Relaxed structures from a DFT study of these cases:
- O in place of one Al atom in the top plane of the Al-terminated θ-CuAl2(001) surface
- O in place of one Al atom 2.3 Å below the Al-terminated θ-CuAl2(001) surface
- O in place of one Al atom 4.7 Å below the Al-terminated θ-CuAl2(001) surface

They can include metastable forms, forms that only their symmetry keeps from distorting, and reference structures, such as a clean host or a free molecule. Many lattices were held, and may come from another functional. Learned potentials proposed many of the starting structures, and made any amorphous part.

A slab (47 Al, 20 Cu and 1 O atoms), relaxed in rev-vdW-DF2 with the first 24 atoms held:
68
Lattice="8.5418 0 0 0 8.5418 0 0 0 25.7" pbc="T T F"
Al 2.135 0.783 5.5
Al 5.054 2.135 5.5
Al 7.758 2.135 5.5
Al 2.135 3.488 5.5
Al 6.406 5.054 5.5
Al 0.783 6.406 5.5
Al 3.488 6.406 5.5
Al 6.406 7.758 5.5
Cu 0 0 6.717
Cu 4.271 0 6.717
Cu 0 4.271 6.717
Cu 4.271 4.271 6.717
Al 6.406 0.783 7.934
Al 0.783 2.135 7.934
Al 3.488 2.135 7.934
Al 6.406 3.488 7.934
Al 2.135 5.054 7.934
Al 5.054 6.406 7.934
Al 7.758 6.406 7.934
Al 2.135 7.758 7.934
Cu 0 0 9.15
Cu 4.271 0 9.15
Cu 0 4.271 9.15
Cu 4.271 4.271 9.15
Al 2.133 0.778 10.362
Al 5.034 2.135 10.355
Al 7.772 2.135 10.358
Al 2.133 3.493 10.363
Al 6.406 5.049 10.354
Al 0.778 6.406 10.375
Al 3.5 6.406 10.364
Al 6.406 7.764 10.354
Cu 0.004 0.002 11.564
Cu 4.26 0.001 11.564
Cu 0.004 4.269 11.564
Cu 4.26 4.269 11.563
Al 6.404 0.781 12.72
Al 6.405 3.49 12.72
Al 0.77 2.135 12.78
Al 3.483 2.135 12.766
Al 2.127 5.05 12.771
Al 5.046 6.407 12.76
Al 7.737 6.406 12.753
Al 2.127 7.764 12.772
Cu 4.26 4.284 13.989
Cu 8.526 4.292 13.998
Cu 4.26 8.529 13.989
Cu 8.526 8.52 13.999
Al 5.096 2.136 15.13
Al 6.387 4.833 15.144
Al 0.874 6.406 15.15
Al 6.387 7.983 15.146
Al 2.125 0.789 15.153
Al 7.825 2.136 15.186
Al 2.126 3.482 15.151
Al 3.568 6.407 15.236
O 6.288 6.407 16.011
Cu 4.282 0.128 16.466
Cu 4.283 4.145 16.465
Cu 0.073 4.303 16.516
Cu 0.072 8.509 16.518
Al 7.532 6.405 17.398
Al 6.48 0.844 17.512
Al 0.789 2.134 17.53
Al 3.426 2.137 17.543
Al 6.481 3.432 17.513
Al 2.236 5.097 17.456
Al 2.235 7.715 17.457

A slab (47 Al, 20 Cu and 1 O atoms), relaxed in rev-vdW-DF2 with the first 24 atoms held:
68
Lattice="8.5418 0 0 0 8.5418 0 0 0 25.7" pbc="T T F"
Al 2.135 0.783 5.5
Al 5.054 2.135 5.5
Al 7.758 2.135 5.5
Al 2.135 3.488 5.5
Al 6.406 5.054 5.5
Al 0.783 6.406 5.5
Al 3.488 6.406 5.5
Al 6.406 7.758 5.5
Cu 0 0 6.717
Cu 4.271 0 6.717
Cu 0 4.271 6.717
Cu 4.271 4.271 6.717
Al 6.406 0.783 7.934
Al 0.783 2.135 7.934
Al 3.488 2.135 7.934
Al 6.406 3.488 7.934
Al 2.135 5.054 7.934
Al 5.054 6.406 7.934
Al 7.758 6.406 7.934
Al 2.135 7.758 7.934
Cu 0 0 9.15
Cu 4.271 0 9.15
Cu 0 4.271 9.15
Cu 4.271 4.271 9.15
Al 2.141 0.774 10.357
Al 5.049 2.136 10.366
Al 7.775 2.136 10.362
Al 2.141 3.497 10.358
Al 6.408 5.045 10.352
Al 0.783 6.407 10.359
Al 3.518 6.407 10.359
Al 6.408 7.768 10.351
Cu 0.008 0 11.559
Cu 4.282 0.005 11.573
Cu 0.008 4.271 11.56
Cu 4.282 4.267 11.574
Al 0.797 2.136 12.746
Al 6.418 0.774 12.778
Al 3.525 2.136 12.774
Al 6.418 3.497 12.779
Al 2.158 5.071 12.762
Al 5.048 6.407 12.798
Al 7.749 6.407 12.774
Al 2.157 7.744 12.76
Cu 4.296 0 14.013
Cu 0.01 4.277 13.979
Cu 4.296 4.273 14.014
Cu 0.01 8.537 13.977
Al 2.156 0.793 15.099
Al 7.817 2.137 15.149
Al 2.157 3.481 15.102
Al 0.916 6.408 15.075
Al 5.119 2.136 15.159
Al 6.445 5.084 15.192
Al 6.446 7.731 15.19
Al 3.688 6.408 15.338
Cu 4.386 0.04 16.5
Cu 4.382 4.232 16.5
Cu 0.097 4.326 16.459
Cu 0.098 8.493 16.455
Al 6.544 0.834 17.444
Al 6.54 3.44 17.444
Al 0.816 2.138 17.468
Al 3.478 2.135 17.479
Al 2.301 4.95 17.475
Al 2.302 7.877 17.477
Al 8.466 6.412 17.769
O 1.739 6.413 18.435

A slab (47 Al, 20 Cu and 1 O atoms), relaxed in rev-vdW-DF2 with the first 24 atoms held:
68
Lattice="8.5418 0 0 0 8.5418 0 0 0 25.7" pbc="T T F"
Al 2.135 0.783 5.5
Al 5.054 2.135 5.5
Al 7.758 2.135 5.5
Al 2.135 3.488 5.5
Al 6.406 5.054 5.5
Al 0.783 6.406 5.5
Al 3.488 6.406 5.5
Al 6.406 7.758 5.5
Cu 0 0 6.717
Cu 4.271 0 6.717
Cu 0 4.271 6.717
Cu 4.271 4.271 6.717
Al 6.406 0.783 7.934
Al 0.783 2.135 7.934
Al 3.488 2.135 7.934
Al 6.406 3.488 7.934
Al 2.135 5.054 7.934
Al 5.054 6.406 7.934
Al 7.758 6.406 7.934
Al 2.135 7.758 7.934
Cu 0 0 9.15
Cu 4.271 0 9.15
Cu 0 4.271 9.15
Cu 4.271 4.271 9.15
Al 2.129 0.778 10.332
Al 2.129 3.494 10.332
Al 0.784 6.406 10.345
Al 3.471 6.406 10.334
Al 5.042 2.135 10.384
Al 7.767 2.135 10.376
Al 6.404 5.045 10.375
Al 6.404 7.766 10.375
Cu 0.001 4.295 11.578
Cu 4.243 4.289 11.559
Cu 0 8.518 11.578
Cu 4.243 8.524 11.559
Al 6.402 0.789 12.729
Al 0.783 2.136 12.75
Al 6.402 3.483 12.73
Al 5.092 6.407 12.733
Al 3.505 2.136 12.76
Al 2.112 4.855 12.79
Al 7.778 6.406 12.829
Al 2.112 7.96 12.79
O 2.107 6.407 13.723
Cu 4.323 0.017 13.98
Cu 8.509 0.087 14.012
Cu 8.509 4.185 14.012
Cu 4.323 4.256 13.98
Al 6.437 5.047 15.132
Al 3.37 6.408 15.087
Al 6.436 7.77 15.132
Al 2.131 0.797 15.196
Al 4.97 2.136 15.167
Al 7.667 2.136 15.213
Al 2.131 3.476 15.197
Cu 4.18 4.394 16.448
Cu 4.179 8.421 16.447
Cu 8.494 0.127 16.489
Cu 8.494 4.147 16.49
Al 8.016 6.408 17.147
Al 6.268 3.459 17.45
Al 5.342 6.408 17.419
Al 6.267 0.813 17.452
Al 0.937 2.136 17.483
Al 3.564 2.137 17.508
Al 2.013 5.051 17.539
Al 2.012 7.766 17.539

A slab (47 Al, 20 Cu and 1 O atoms), relaxed in rev-vdW-DF2 with the first 24 atoms held:
68
Lattice="8.5418 0 0 0 8.5418 0 0 0 25.7" pbc="T T F"
Al 2.135 0.783 5.5
Al 5.054 2.135 5.5
Al 7.758 2.135 5.5
Al 2.135 3.488 5.5
Al 6.406 5.054 5.5
Al 0.783 6.406 5.5
Al 3.488 6.406 5.5
Al 6.406 7.758 5.5
Cu 0 0 6.717
Cu 4.271 0 6.717
Cu 0 4.271 6.717
Cu 4.271 4.271 6.717
Al 6.406 0.783 7.934
Al 0.783 2.135 7.934
Al 3.488 2.135 7.934
Al 6.406 3.488 7.934
Al 2.135 5.054 7.934
Al 5.054 6.406 7.934
Al 7.758 6.406 7.934
Al 2.135 7.758 7.934
Cu 0 0 9.15
Cu 4.271 0 9.15
Cu 0 4.271 9.15
Cu 4.271 4.271 9.15
Al 0.778 6.406 10.336
Al 2.141 0.769 10.358
Al 5.061 2.135 10.361
Al 7.77 2.135 10.351
Al 2.141 3.502 10.358
Al 6.409 5.053 10.362
Al 3.484 6.406 10.376
Al 6.408 7.761 10.363
Cu 0.009 4.278 11.556
Cu 4.268 4.272 11.563
Cu 0.009 8.534 11.557
Cu 4.268 8.54 11.563
Al 6.412 0.784 12.732
Al 0.794 2.135 12.72
Al 6.412 3.487 12.73
Al 5.077 6.407 12.748
Al 3.518 2.135 12.762
Al 2.142 5.084 12.779
Al 7.827 6.406 12.825
Al 2.142 7.731 12.78
Cu 0.013 0.026 13.958
Cu 0.013 4.244 13.956
Cu 4.302 4.274 13.99
Cu 4.302 8.539 13.992
Al 2.132 0.764 15.094
Al 7.688 2.135 15.095
Al 2.133 3.505 15.091
Al 6.452 5.063 15.101
Al 3.441 6.406 15.103
Al 6.451 7.752 15.106
Al 5 2.137 15.169
Cu 8.513 0.094 16.384
Cu 8.517 4.177 16.379
Cu 4.241 4.373 16.509
Cu 4.24 8.437 16.513
Al 6.377 0.822 17.435
Al 6.382 3.464 17.437
Al 5.506 6.405 17.404
Al 8.234 6.405 17.372
Al 0.798 2.135 17.457
Al 3.463 2.135 17.465
Al 2.06 4.845 17.497
Al 2.058 7.964 17.5
O 1.44 6.403 18.238

A slab (47 Al, 20 Cu and 1 O atoms), relaxed in rev-vdW-DF2 with the first 24 atoms held:
68
Lattice="8.5418 0 0 0 8.5418 0 0 0 25.7" pbc="T T F"
Al 2.135 0.783 5.5
Al 5.054 2.135 5.5
Al 7.758 2.135 5.5
Al 2.135 3.488 5.5
Al 6.406 5.054 5.5
Al 0.783 6.406 5.5
Al 3.488 6.406 5.5
Al 6.406 7.758 5.5
Cu 0 0 6.717
Cu 4.271 0 6.717
Cu 0 4.271 6.717
Cu 4.271 4.271 6.717
Al 6.406 0.783 7.934
Al 0.783 2.135 7.934
Al 3.488 2.135 7.934
Al 6.406 3.488 7.934
Al 2.135 5.054 7.934
Al 5.054 6.406 7.934
Al 7.758 6.406 7.934
Al 2.135 7.758 7.934
Cu 0 0 9.15
Cu 4.271 0 9.15
Cu 0 4.271 9.15
Cu 4.271 4.271 9.15
Al 2.13 0.791 10.332
Al 7.739 2.136 10.337
Al 2.13 3.48 10.333
Al 3.434 6.406 10.344
Al 5.017 2.136 10.379
Al 6.419 4.873 10.377
Al 0.76 6.406 10.416
Al 6.419 7.937 10.375
O 6.436 6.405 11.363
Cu 4.203 0.018 11.564
Cu 0.03 0.09 11.566
Cu 0.03 4.182 11.568
Cu 4.202 4.254 11.566
Al 5.179 6.406 12.729
Al 6.415 0.8 12.791
Al 0.799 2.136 12.807
Al 3.504 2.135 12.771
Al 6.414 3.47 12.793
Al 2.082 5.041 12.763
Al 2.083 7.774 12.761
Cu 8.537 0.032 13.99
Cu 8.536 4.239 13.993
Cu 4.285 4.321 13.965
Cu 4.287 8.49 13.962
Al 0.702 6.406 15.049
Al 5.04 2.135 15.138
Al 6.432 5.077 15.149
Al 6.434 7.736 15.145
Al 2.148 0.787 15.164
Al 7.746 2.135 15.192
Al 2.147 3.484 15.167
Al 3.425 6.406 15.159
Cu 4.267 4.3 16.442
Cu 4.269 8.515 16.437
Cu 8.536 0.015 16.476
Cu 8.532 4.255 16.481
Al 0.903 2.135 17.414
Al 6.373 3.453 17.446
Al 2.109 5.11 17.432
Al 5.147 6.41 17.423
Al 2.116 7.713 17.436
Al 6.377 0.802 17.451
Al 3.524 2.135 17.461
Al 7.778 6.408 17.475

A slab (47 Al, 20 Cu and 1 O atoms), relaxed in rev-vdW-DF2 with the first 24 atoms held:
68
Lattice="8.5418 0 0 0 8.5418 0 0 0 25.7" pbc="T T F"
Al 2.135 0.783 5.5
Al 5.054 2.135 5.5
Al 7.758 2.135 5.5
Al 2.135 3.488 5.5
Al 6.406 5.054 5.5
Al 0.783 6.406 5.5
Al 3.488 6.406 5.5
Al 6.406 7.758 5.5
Cu 0 0 6.717
Cu 4.271 0 6.717
Cu 0 4.271 6.717
Cu 4.271 4.271 6.717
Al 6.406 0.783 7.934
Al 0.783 2.135 7.934
Al 3.488 2.135 7.934
Al 6.406 3.488 7.934
Al 2.135 5.054 7.934
Al 5.054 6.406 7.934
Al 7.758 6.406 7.934
Al 2.135 7.758 7.934
Cu 0 0 9.15
Cu 4.271 0 9.15
Cu 0 4.271 9.15
Cu 4.271 4.271 9.15
Al 7.736 2.139 10.329
Al 3.412 6.401 10.326
Al 6.407 7.747 10.346
Al 2.122 0.782 10.354
Al 5.016 2.139 10.381
Al 2.12 3.499 10.374
Al 6.404 5.053 10.356
Al 0.638 6.403 10.462
Cu 8.503 0.042 11.546
Cu 8.497 4.233 11.565
Cu 4.249 4.317 11.574
Cu 4.25 8.488 11.557
Al 6.377 0.808 12.715
Al 0.773 2.137 12.72
Al 3.478 2.135 12.729
Al 6.377 3.459 12.748
Al 2.05 7.752 12.73
Al 2.048 5.021 12.774
Al 5.087 6.394 12.759
Cu 4.181 0.007 13.947
Cu 0 0.064 13.939
Cu 4.186 4.237 13.996
Cu 8.534 4.177 13.992
O 6.409 6.389 14.015
Al 0.731 6.39 15.038
Al 5.014 2.114 15.131
Al 3.405 6.395 15.143
Al 6.397 7.874 15.086
Al 2.107 0.797 15.152
Al 7.698 2.107 15.152
Al 2.103 3.487 15.212
Al 6.389 4.945 15.158
Cu 4.255 8.511 16.404
Cu 8.512 8.512 16.385
Cu 4.282 4.29 16.493
Cu 8.46 4.265 16.476
Al 0.802 2.106 17.41
Al 3.422 2.115 17.428
Al 6.356 3.16 17.428
Al 2.084 5.145 17.42
Al 2.106 7.744 17.414
Al 5.073 6.431 17.477
Al 7.733 6.421 17.459
Al 6.385 0.477 17.62
